Relaxed structures from a DFT study of interstitial H near the interface of amorphous HfO2 on amorphous InGaZn4O7

They can include metastable forms and reference structures, such as a clean host or a free molecule. Learned potentials proposed many of the starting structures, and made any amorphous part.

A periodic cell (Ga22HHf80In22O314Zn88, charge +1), relaxed in HSE06:
527
Lattice="11 11 0 -11 11 0 0 0 26.5684" pbc="T T T"
O -6.586 8.637 0.04
O 4.343 8.734 0.085
O 2.941 6.558 0.616
O -0.026 7.175 0.573
O 2.957 17.505 0.594
O -0.054 18.185 0.565
In 1.49 2.571 0.839
In 1.39 13.661 0.782
O -4.212 8.995 0.884
O 6.736 8.972 0.908
O -1.243 9.557 0.938
O -1.305 20.53 0.919
Zn 0.109 21.854 1.031
Zn -3.64 7.138 1.116
Zn 0.141 10.889 1.083
Zn -3.681 18.125 1.118
O -4.824 5.588 1.329
Zn -8.144 8.425 1.303
O -9.13 10.033 1.31
O -4.872 16.581 1.322
Zn 2.866 8.434 1.377
O 5.377 11.105 1.396
Zn -5.144 12.834 1.425
Zn 6.028 12.946 1.421
O 1.279 15.594 1.43
O 1.327 4.535 1.453
O -5.84 11.004 1.473
In -3.022 10.544 1.552
In 7.943 10.532 1.566
Zn 3.483 11.37 1.586
Zn 4.374 6.053 1.947
Zn 4.404 17.058 1.911
O -0.115 1.642 2.017
O 1.845 10.012 2.003
O -0.191 12.697 1.961
Zn -7.691 11.101 2.11
Zn -0.813 7.953 2.228
O -3.24 12.471 2.245
O 7.863 12.499 2.194
Zn -0.85 18.96 2.207
O 2.606 12.939 2.331
Zn -5.455 9.214 2.447
Zn 5.48 9.273 2.493
O -8.373 12.9 2.465
O -5.636 14.271 2.6
O -2.148 15.185 2.64
O -2.091 4.174 2.703
Zn -4.071 4.458 2.736
Ga -1.782 13.424 2.722
O 5.449 14.264 2.687
Zn -4.13 15.422 2.715
Ga -1.678 2.414 2.752
O -2.56 7.274 2.804
O -6.772 7.879 2.765
O 4.195 7.874 2.821
O -2.59 18.263 2.798
Zn 1.473 5.203 3.219
Zn 1.486 16.269 3.184
O 3.444 5.496 3.632
O -3.945 9.986 3.555
O 7.042 10.006 3.571
Zn 0.878 13.005 3.636
O 3.459 16.496 3.591
Zn 0.989 1.866 3.72
O 0.142 6.537 3.706
O 4.03 10.614 3.665
In 3.708 14.228 3.686
O 0.092 17.528 3.676
In -7.281 14.244 3.754
Ga 2.315 10.154 3.854
O -0.729 20.185 3.937
O -0.671 9.177 3.951
O -7.038 10.581 3.963
In -1.968 16.71 4.13
In -1.954 5.736 4.156
O 1.717 14.592 4.349
O 1.72 3.561 4.434
Zn 8.181 8.667 4.402
Zn -5.247 11.232 4.384
Zn 5.707 11.251 4.389
O -1.139 12.911 4.445
O -1.062 1.89 4.49
Ga 3.687 7.159 4.529
Zn -2.81 8.694 4.45
Ga 3.703 18.17 4.46
O -3.906 15.853 4.641
O 2.201 19.354 4.607
O -3.903 4.886 4.664
O 2.22 8.479 4.697
Zn -0.946 10.976 4.679
Zn 10.113 10.956 4.723
O 1.187 11.374 4.808
Ga 0.405 18.958 4.796
Ga 0.426 7.944 4.862
O -6.014 13.079 5.043
O 4.93 13.074 5.049
O -9.724 11.329 5.093
Ga -8.265 10.058 5.166
Zn -4.648 14.348 5.511
Zn 6.294 14.371 5.471
O -5.939 7.424 5.645
O 5.119 7.41 5.62
O -2.731 7.208 5.685
O -2.734 18.191 5.67
Zn 1.015 4.674 5.943
O -0.983 4.954 5.875
Zn 1.007 15.636 5.907
O -0.984 15.923 5.861
Zn -1.476 3.059 6.093
Zn -4.496 6.152 6.103
O -2.147 10.398 6.077
O 8.89 10.437 6.125
Zn -1.45 14.03 6.093
Zn -4.478 17.112 6.094
H 3.058 9.23 6.302
O 2.303 6.062 6.382
O 5.995 10.831 6.353
O -5.004 10.856 6.362
O 2.247 17.006 6.422
Ga 1.203 12.207 6.522
O 0.05 7.898 6.632
O 0.043 18.928 6.583
Ga 1.173 1.344 6.665
O -3.242 13.406 6.747
O 7.719 13.42 6.733
Zn 5.496 8.935 6.756
Zn -5.666 8.994 6.765
Zn -6.352 12.292 6.776
Zn 4.623 12.254 6.764
O 0.503 13.878 6.844
O 0.423 2.975 6.93
O -7.659 9.594 6.865
Ga -3.341 11.498 6.941
Ga 7.656 11.514 6.937
O -5.649 15.518 6.908
O 5.333 15.516 6.898
O 3.474 9.18 7.172
In -1.569 6.542 7.346
Zn -0.884 9.53 7.349
O 2.824 11.846 7.264
In -1.55 17.549 7.322
O -8.166 12.165 7.434
Zn -0.844 20.56 7.368
Zn 3.679 5.26 7.517
Zn 3.665 16.255 7.5
O 0.083 11.241 7.622
O 0.139 0.256 7.728
Zn 1.916 7.517 7.73
Zn 1.871 18.521 7.654
O -3.391 5.509 7.993
O -3.364 16.509 7.998
O -4.691 8.316 8.353
O 6.374 8.307 8.392
In -4.42 14.648 8.438
In 6.541 14.635 8.418
Ga -8.338 10.438 8.467
Ga 2.666 10.388 8.52
O -5.752 13.012 8.499
O 5.176 12.99 8.495
Zn 0.641 3.871 8.733
O -0.307 5.572 8.738
O -3.309 11.229 8.743
O 7.658 11.247 8.744
Zn 0.652 14.843 8.652
O -0.301 16.547 8.707
O -1.654 8.375 8.758
O -1.606 19.376 8.758
O 1.482 20.043 8.844
O 2.606 4.118 8.931
O 3.492 6.843 8.941
O 1.416 9.066 8.871
O 2.605 15.094 8.924
O 3.488 17.858 8.891
Zn -7.681 13.328 9.216
Zn 3.316 13.33 9.271
Ga 0.246 11.897 9.353
Ga 0.255 0.898 9.458
Zn -6.388 8.333 9.477
Zn 4.646 8.319 9.482
In -4.277 6.439 9.616
O -6.806 10.234 9.601
Zn -5.264 11.536 9.63
Zn 5.736 11.513 9.619
In -4.237 17.435 9.637
O 4.19 10.218 9.652
O -0.302 2.567 9.824
In -3.336 9.326 9.809
In 7.714 9.329 9.819
O -8.951 11.734 9.847
O 2.051 11.782 9.77
O -0.307 13.563 9.759
O 5.352 15.866 10.043
O -5.617 15.868 10.053
In -0.116 8.934 10.299
In -0.06 19.92 10.292
O -0.868 10.891 10.37
O 10.107 10.851 10.38
Zn -2.717 12.323 10.421
Zn 8.261 12.335 10.432
O -3.612 14.093 10.403
O 7.357 14.096 10.383
Ga -0.698 16.882 10.446
In 3.34 5.456 10.498
Ga -0.721 5.913 10.469
In 3.309 16.48 10.472
O -2.573 6.107 10.87
O -4.931 7.98 10.859
O 6.076 7.963 10.879
O -2.542 17.091 10.88
O -6.911 13.068 11.04
O 0.499 7.133 11.08
O -4.091 10.979 11.094
O 6.915 10.966 11.097
O 4.087 13.052 11.078
O 0.53 18.1 11.051
Zn -5.402 14.311 11.379
Zn 5.58 14.328 11.383
O -2.068 8.883 11.49
In -7.664 10.963 11.537
O -2.053 19.849 11.497
Zn -2.573 4.246 11.607
In 3.349 10.966 11.566
Zn -2.551 15.235 11.634
O -0.575 4.541 11.705
Zn -0.207 13.585 11.724
O -0.553 15.518 11.696
Zn -0.224 2.614 11.785
O -9.401 9.789 11.932
O 1.615 9.812 11.937
O 2.306 4.578 12.097
O 3.719 6.892 12.105
Zn 2.056 7.95 12.15
O 2.312 15.588 12.092
O 3.721 17.907 12.068
Zn 9.428 10.606 12.246
Zn 2.058 18.937 12.154
Zn -1.56 10.622 12.257
O -1.901 12.589 12.296
O 9.084 12.588 12.291
Zn -8.232 13.648 12.413
Zn 2.756 13.66 12.425
Zn -2.691 7.383 12.531
Zn -2.682 18.362 12.543
Ga -5.833 7.95 12.581
Ga 5.176 7.938 12.589
O -6.269 9.74 12.585
O 4.732 9.728 12.606
O 1.035 1.818 12.981
Zn -4.607 10.784 12.953
Zn 6.385 10.777 12.953
O 1.026 12.821 12.972
Zn 0.561 5.444 13.068
Zn 0.546 16.437 13.076
O -5.841 15.006 13.172
O 5.142 15.006 13.177
O -4.443 7.041 13.415
O 6.563 7.029 13.432
O -2.829 4.089 13.53
O -7.255 11.943 13.456
O 3.727 11.929 13.487
Zn 3.493 5.106 13.633
O -2.805 15.093 13.561
Zn 3.475 16.097 13.645
Zn -9.951 10.859 13.695
Zn 1.061 10.853 13.701
O -1.438 6.648 13.85
O 1.399 7.117 13.766
O -4.44 12.62 13.787
O 6.538 12.614 13.786
O 1.401 18.11 13.769
O -0.785 9.965 13.904
Ga -2.707 13.262 13.868
Ga 8.267 13.263 13.858
O -1.426 17.643 13.873
O -0.788 20.967 13.885
Zn -4.513 5.095 13.953
Zn -4.494 16.085 13.973
Zn -0.254 8.102 14.341
O -3.805 9.605 14.306
O 7.179 9.598 14.307
Zn -0.246 19.115 14.332
O 2.971 3.196 14.411
O 2.952 14.192 14.414
O -0.065 4.245 14.615
Zn -6.914 10.267 14.606
Zn 4.09 10.257 14.629
O -0.065 15.257 14.643
O -6.47 8.208 14.716
O 4.537 8.201 14.736
Hf -6.175 13.243 14.681
Hf 4.81 13.234 14.696
O -8.806 9.735 14.89
O 2.196 9.722 14.894
Hf 1.152 2.689 14.99
Hf 1.129 13.671 14.986
O -1.674 12.537 15.201
O 9.299 12.516 15.18
Hf -1.733 5.234 15.296
Hf -1.714 16.254 15.345
O 3.108 5.754 15.448
Hf 2.589 7.711 15.402
Hf -2.224 10.301 15.423
Hf 8.76 10.329 15.39
Hf 2.589 18.719 15.404
Hf -4.461 7.855 15.522
Hf 6.528 7.851 15.533
O 3.104 16.76 15.458
O -3.737 5.889 15.588
O 0.976 11.842 15.615
O -10.023 11.863 15.616
O -3.726 16.898 15.616
O -6.217 11.698 16.018
O 4.786 11.693 16.038
O -5.884 14.777 16.049
O 0.659 7.934 16.149
O -2.503 8.33 16.116
O 5.093 14.771 16.054
O 0.659 18.942 16.149
O -2.506 19.34 16.11
O -2.823 3.747 16.204
O -2.804 14.771 16.24
O -3.438 11.459 16.571
O 7.558 11.453 16.581
O -0.732 20.992 16.634
O -0.735 9.97 16.709
O 1.843 3.308 16.816
O 1.828 14.298 16.808
Hf 1.323 10.247 16.876
Hf -9.676 10.269 16.865
O -5.587 6.585 17.008
O 5.391 6.568 17.022
O -5.108 9.114 17.008
O 5.897 9.1 17.034
Hf 3.385 4.639 17.132
O -1.211 5.991 17.058
Hf 3.379 15.628 17.132
O -1.175 17.022 17.125
O -8.081 8.761 17.174
O 2.929 8.764 17.164
Hf -2.258 13.081 17.225
Hf 8.739 13.081 17.223
Hf -4.391 4.73 17.358
Hf -4.406 15.721 17.369
Hf -0.844 7.96 17.503
Hf -0.882 19.03 17.463
Hf -5.15 11.076 17.662
Hf 5.86 11.072 17.682
O -0.744 3.493 18.039
O -9.05 11.684 18.093
O 1.928 11.674 18.102
O -0.748 14.512 18.067
Hf -6.503 7.937 18.168
Hf 4.483 7.941 18.175
O -0.851 1.021 18.305
O 2.967 6.233 18.33
O -0.855 12.033 18.313
O -3.757 13.864 18.327
O 7.264 13.879 18.335
O 2.992 17.232 18.34
Hf 0.909 2.286 18.511
Hf 0.909 13.294 18.508
O -6.118 15.27 18.506
O 4.904 15.297 18.491
O 0.374 20.357 18.64
O -3.295 5.844 18.734
O 0.467 9.259 18.667
O -3.308 16.845 18.751
O -2.205 8.657 18.928
O -2.23 19.662 18.914
O -6.278 9.892 18.959
O 4.719 9.899 18.983
O -3.531 11.284 19.031
O 7.483 11.286 19.045
O 2.307 3.805 19.216
Hf -1.414 5.096 19.155
O 0.175 6.654 19.176
O -5.917 12.502 19.216
O 5.124 12.504 19.224
O 2.331 14.808 19.189
Hf -1.42 16.117 19.177
O 0.279 17.807 19.316
Hf -1.677 10.612 19.575
Hf 9.345 10.61 19.577
O -5.374 7.421 19.829
O 5.608 7.4 19.827
Hf 1.811 5.686 20.055
Hf -6.834 14.235 20.09
Hf 4.213 14.259 20.074
Hf 1.848 16.673 20.074
Hf -3.347 18.632 20.231
Hf -3.33 7.648 20.254
Hf -3.814 13.002 20.304
Hf 7.221 13.004 20.333
O -2.334 3.621 20.379
O -2.364 14.654 20.373
Hf 1.071 19.776 20.385
O 0.634 1.982 20.516
Hf 1.138 8.908 20.466
O 0.604 13.03 20.516
O 2.71 7.575 20.638
O -8.596 10.292 20.629
Hf -6.638 10.977 20.558
Hf 4.396 11.011 20.579
O 2.429 10.408 20.657
O 2.724 18.542 20.674
O -0.056 4.657 20.753
O -2.039 12.147 20.847
O -0.073 15.669 20.751
O -2.027 6.374 20.934
O 8.986 12.119 20.861
O -2.01 17.396 20.922
O -0.15 10.402 21.033
O -5.117 14.431 21.103
O 5.905 14.439 21.117
O -0.132 21.328 21.054
O 3.537 4.995 21.201
O -7.67 12.664 21.189
O 3.365 12.731 21.156
O 3.527 15.94 21.234
O -2.649 9.527 21.284
O 8.336 9.492 21.274
O -4.843 11.538 21.435
O 6.176 11.531 21.481
Hf -0.975 2.739 21.565
Hf -1.024 13.764 21.556
Hf -6.295 7.389 21.677
Hf 4.682 7.364 21.666
O 4.775 9.419 21.841
O -6.236 9.442 21.864
Hf -9.419 11.724 21.863
Hf 1.615 11.863 21.874
O -0.044 7.967 22.036
O 6.734 7.896 22.119
O -4.255 7.959 22.132
O -0.043 18.963 22.071
O 1.389 5.937 22.33
O 1.384 16.895 22.342
Hf -0.789 5.88 22.443
Hf -0.792 16.911 22.456
Hf 6.687 9.944 22.611
Hf -4.337 10.017 22.649
O -5.267 5.899 22.659
O 5.674 5.881 22.712
O -3.144 13.566 22.672
O 7.835 13.552 22.667
O 1.712 3.23 22.936
Hf -1.065 9.892 22.855
O 1.663 14.078 22.88
Hf -1.071 20.878 22.879
O -0.169 1.153 22.953
O 1.471 9.728 22.969
O -0.136 12.132 23.021
Hf -4.493 15.073 22.962
Hf 6.516 15.082 22.986
Hf 2.918 4.661 23.137
O -9.469 9.733 23.06
Hf 2.849 15.557 23.131
O -0.707 3.944 23.201
O -0.715 14.948 23.224
O 3.554 7.409 23.363
O -2.737 16.508 23.426
O 3.585 18.405 23.368
O -2.725 5.493 23.455
Hf 1.512 7.699 23.464
O -2.694 10.917 23.533
O 8.28 10.898 23.5
Hf 1.55 18.697 23.46
O -6.405 14.482 23.615
O 2.613 11.867 23.724
O 4.579 14.499 23.652
O -2.133 8.298 23.791
O -8.655 11.986 23.81
O -2.175 19.301 23.797
Hf -3.857 7.107 24.091
Hf -3.892 18.084 24.113
O -5.271 11.66 24.248
O 6.081 8.922 24.448
O 5.661 11.682 24.386
Hf 0.522 2.485 24.493
O -0.037 6.761 24.514
O -4.879 8.939 24.453
Hf 0.404 13.545 24.506
O -0.049 17.756 24.503
Hf -3.274 12.515 24.62
Hf 7.778 12.504 24.608
O 2.45 5.763 24.823
O -0.245 9.747 24.791
O 2.449 16.703 24.786
O -0.272 20.743 24.808
Zn -1.877 4.155 24.89
Hf 1.796 10.485 24.923
Hf -6.955 12.896 24.851
Hf 4.065 12.928 24.923
Zn -1.934 15.209 24.919
O -3.867 14.603 24.957
O 7.15 14.563 24.972
O -1.466 2.136 25.107
Hf -9.18 10.438 25.062
O -1.509 13.157 25.163
O -5.368 6.159 25.254
O 5.582 6.188 25.296
O 2.123 8.512 25.282
O 2.099 19.396 25.298
Hf -7.073 7.168 25.415
Hf 3.906 7.236 25.438
O 2.295 13.964 25.477
O 2.383 2.971 25.561
O -0.02 4.148 25.735
Hf -1.142 8.142 25.663
O -7.328 11.042 25.743
Hf -1.174 19.147 25.67
O -0.069 15.184 25.764
O -2.789 7.035 25.919
O -2.813 18.003 25.918
Hf -5.42 10.214 26.011
Hf 5.615 10.236 26.02
O 3.544 11.151 26.018
O 0.814 0.946 26.053
O 0.828 11.894 26.081
O 7.414 11.299 26.216
O -3.688 11.38 26.276
Zn -5.132 15.433 26.264
Zn 5.925 15.46 26.258
Hf 1.074 16.748 26.348
Hf 1.08 5.687 26.38
O -5.937 13.644 26.385
O 5.032 13.73 26.473
